Relaxed structures: Im-3m Cs(110) on P42/n Zr3Si(110)

3 cells of Cs(110) on 1 of Zr3Si(110), with [1-1-1] along [001]; the film is strained by +3.1% and +1.8% in the plane and −1.4% along its normal. The learned potential PET-MAD placed the film on the substrate, for up to three pairs of terminations. DFT then relaxed up to 6 Å on each side of the interface, with the rest of the substrate held and the rest of the film rigid, and the same atoms of each slab alone.

The interface (Cs9Si16Zr48), relaxed in r2SCAN+rVV10:
73
Lattice="5.4323 0 0 0 15.557 0 0 0 38.4" pbc="T T F"
Zr 2.83 0.613 6.689
Zr 5.299 8.398 6.683
Zr 0.412 2.328 6.936
Zr 2.289 10.094 6.936
Zr 2.654 7.061 7.2
Zr 0.064 14.838 7.198
Zr 0.002 5.36 7.363
Zr 2.696 13.145 7.354
Zr 2.834 3.683 8.308
Zr 5.308 11.466 8.308
Si 4.295 1.264 8.889
Si 3.849 9.043 8.888
Zr 1.544 0.858 9.522
Si 1.55 5.846 9.546
Zr 1.168 8.632 9.521
Si 1.162 13.626 9.546
Zr 4.181 6.498 9.938
Zr 3.963 14.277 9.939
Zr 0.04 3.598 9.982
Zr 2.669 11.374 9.975
Zr 2.664 4.176 11.63
Zr 0.052 11.954 11.63
Zr 3.923 1.289 11.678
Zr 4.226 9.068 11.678
Si 1.154 1.924 12.084
Zr 1.207 6.918 12.106
Si 1.562 9.703 12.084
Zr 1.509 14.697 12.106
Si 3.87 6.511 12.742
Si 4.279 14.29 12.742
Zr 5.252 4.091 13.225
Zr 2.897 11.869 13.225
Zr 5.38 0.812 14.42
Zr 2.768 8.591 14.42
Zr 2.535 2.408 14.505
Zr 0.181 10.186 14.505
Zr 2.535 5.371 14.908
Zr 0.181 13.149 14.908
Zr 5.38 6.966 14.993
Zr 2.768 14.745 14.993
Zr 5.248 3.688 16.164
Zr 2.898 11.485 16.159
Si 3.865 1.258 16.689
Si 4.278 9.038 16.708
Zr 1.203 0.85 17.314
Si 1.143 5.854 17.304
Zr 1.512 8.63 17.328
Si 1.569 13.65 17.333
Zr 3.915 6.477 17.74
Zr 2.643 3.612 17.776
Zr 0.066 11.391 17.759
Zr 4.228 14.262 17.763
Zr 0.032 4.172 19.388
Zr 2.684 11.945 19.372
Zr 4.173 1.302 19.46
Zr 3.99 9.067 19.526
Zr 1.404 6.868 19.817
Si 1.498 1.876 19.895
Si 1.242 9.643 19.925
Zr 1.323 14.67 19.905
Si 4.127 6.495 20.49
Si 4.031 14.294 20.523
Zr 2.811 4.144 20.747
Zr 5.337 11.923 20.668
Cs 4.972 1.408 23.139
Cs 1.069 7.492 23.25
Cs 2.682 12.194 23.485
Cs 3.443 4.824 27.508
Cs 5.254 10.009 27.508
Cs 1.633 15.195 27.508
Cs 5.255 2.23 31.797
Cs 1.634 7.415 31.797
Cs 3.445 12.601 31.797

The strained slab of Im-3m Cs(110) alone (Cs9), relaxed in r2SCAN+rVV10:
9
Lattice="5.4323 0 0 0 15.557 0 0 0 22.4" pbc="T T F"
Cs 5.352 2.278 6.889
Cs 1.731 7.461 6.9
Cs 3.582 12.655 6.901
Cs 3.545 4.863 11.222
Cs 5.356 10.049 11.222
Cs 1.734 15.234 11.222
Cs 5.357 2.269 15.511
Cs 1.735 7.455 15.511
Cs 3.546 12.64 15.511

The interface (Cs9Si16Zr48), relaxed in r2SCAN+rVV10:
73
Lattice="5.4323 0 0 0 15.557 0 0 0 40.32" pbc="T T F"
Zr 5.356 3.637 7.335
Zr 2.787 11.416 7.335
Si 4.014 1.304 7.625
Si 4.133 9.082 7.622
Zr 1.315 0.885 8.183
Si 1.267 5.886 8.23
Zr 1.403 8.665 8.183
Si 1.447 13.664 8.231
Zr 4.049 6.508 8.615
Zr 4.099 14.288 8.612
Zr 2.715 3.608 8.743
Zr 0.005 11.387 8.748
Zr 0.067 4.177 10.323
Zr 2.652 11.956 10.322
Zr 4.25 1.301 10.386
Zr 3.909 9.078 10.385
Si 1.587 1.918 10.756
Zr 1.501 6.947 10.786
Si 1.138 9.695 10.758
Zr 1.22 14.725 10.786
Si 4.268 6.512 11.405
Si 3.885 14.29 11.403
Zr 2.893 4.086 11.94
Zr 5.258 11.86 11.938
Zr 2.768 0.812 13.107
Zr 5.38 8.591 13.107
Zr 0.181 2.408 13.192
Zr 2.535 10.186 13.192
Zr 0.181 5.371 13.595
Zr 2.535 13.149 13.595
Zr 2.768 6.966 13.68
Zr 5.38 14.745 13.68
Zr 2.897 3.688 14.875
Zr 5.252 11.466 14.875
Si 4.279 1.267 15.359
Si 3.87 9.046 15.359
Zr 1.509 0.86 15.994
Si 1.562 5.854 16.016
Zr 1.207 8.639 15.994
Si 1.154 13.633 16.016
Zr 4.226 6.489 16.423
Zr 3.923 14.268 16.423
Zr 0.05 3.601 16.5
Zr 2.666 11.376 16.509
Zr 2.663 4.153 18.105
Zr 0.049 11.931 18.115
Zr 3.952 1.26 18.165
Zr 4.195 9.04 18.177
Si 1.158 1.897 18.557
Zr 1.193 6.888 18.605
Si 1.554 9.674 18.576
Zr 1.516 14.669 18.595
Si 3.874 6.484 19.182
Si 4.265 14.265 19.178
Zr 5.262 4.043 19.793
Zr 2.892 11.825 19.81
Zr 2.7 2.323 20.795
Zr 0.023 10.084 20.834
Zr 0.052 0.666 20.924
Zr 2.662 8.46 20.953
Zr 2.353 5.349 21.094
Zr 0.369 13.132 21.076
Zr 5.304 7.101 21.408
Zr 2.827 14.935 21.407
Cs 5.318 2.769 24.218
Cs 3.058 11.878 24.223
Cs 2.147 7.402 24.933
Cs 3.519 4.688 28.811
Cs 5.33 9.873 28.811
Cs 1.708 15.059 28.811
Cs 5.331 2.094 33.1
Cs 1.709 7.279 33.1
Cs 3.52 12.465 33.1

The interface (Cs9Si16Zr48), relaxed in r2SCAN+rVV10:
73
Lattice="5.4323 0 0 0 15.557 0 0 0 38.4" pbc="T T F"
Zr 0.053 4.2 6.732
Zr 2.668 11.973 6.73
Zr 4.152 1.279 6.827
Zr 3.998 9.053 6.824
Si 1.453 1.847 7.007
Si 1.269 9.623 7.009
Zr 1.503 6.863 7.186
Zr 1.216 14.641 7.185
Si 4.25 6.471 7.665
Si 3.903 14.249 7.665
Zr 2.835 4.019 8.191
Zr 5.328 11.797 8.191
Zr 2.739 0.773 9.379
Zr 0.082 2.443 9.447
Zr 5.405 8.553 9.376
Zr 2.632 10.223 9.448
Zr 0.19 5.349 9.811
Zr 2.52 13.128 9.811
Zr 2.767 6.977 9.936
Zr 5.381 14.756 9.937
Zr 2.875 3.684 11.167
Zr 5.266 11.468 11.165
Si 4.279 1.267 11.624
Si 3.87 9.046 11.624
Zr 1.509 0.86 12.259
Si 1.562 5.854 12.281
Zr 1.207 8.639 12.259
Si 1.154 13.633 12.281
Zr 0.052 3.603 12.736
Zr 4.226 6.489 12.688
Zr 2.664 11.382 12.736
Zr 3.923 14.268 12.688
Zr 3.923 1.289 14.408
Zr 2.664 4.176 14.36
Zr 4.226 9.068 14.408
Zr 0.052 11.954 14.36
Si 1.154 1.924 14.815
Zr 1.207 6.918 14.837
Si 1.562 9.703 14.815
Zr 1.509 14.697 14.837
Si 3.87 6.511 15.472
Si 4.279 14.29 15.472
Zr 5.279 4.088 15.939
Zr 2.866 11.869 15.931
Zr 5.402 0.793 17.16
Zr 2.739 8.568 17.161
Zr 0.116 10.18 17.225
Zr 2.591 2.407 17.253
Zr 2.584 5.323 17.619
Zr 0.148 13.108 17.621
Zr 5.406 7.02 17.715
Zr 2.732 14.807 17.719
Zr 2.89 11.525 18.934
Zr 5.286 3.744 18.96
Si 4.181 9.059 19.446
Si 3.966 1.265 19.468
Zr 1.282 0.848 19.953
Si 1.242 5.897 20.045
Zr 1.44 8.623 19.966
Zr 3.965 6.455 20.238
Zr 0.103 11.313 20.212
Si 1.506 13.676 20.153
Zr 4.21 14.196 20.183
Zr 2.664 3.547 20.299
Cs 3.043 10.614 23.123
Cs 4.79 0.622 23.238
Cs 0.569 5.146 23.464
Cs 2.316 2.489 27.475
Cs 4.126 7.675 27.475
Cs 0.505 12.861 27.475
Cs 0.506 5.081 31.764
Cs 2.317 10.267 31.764
Cs 4.128 15.452 31.764
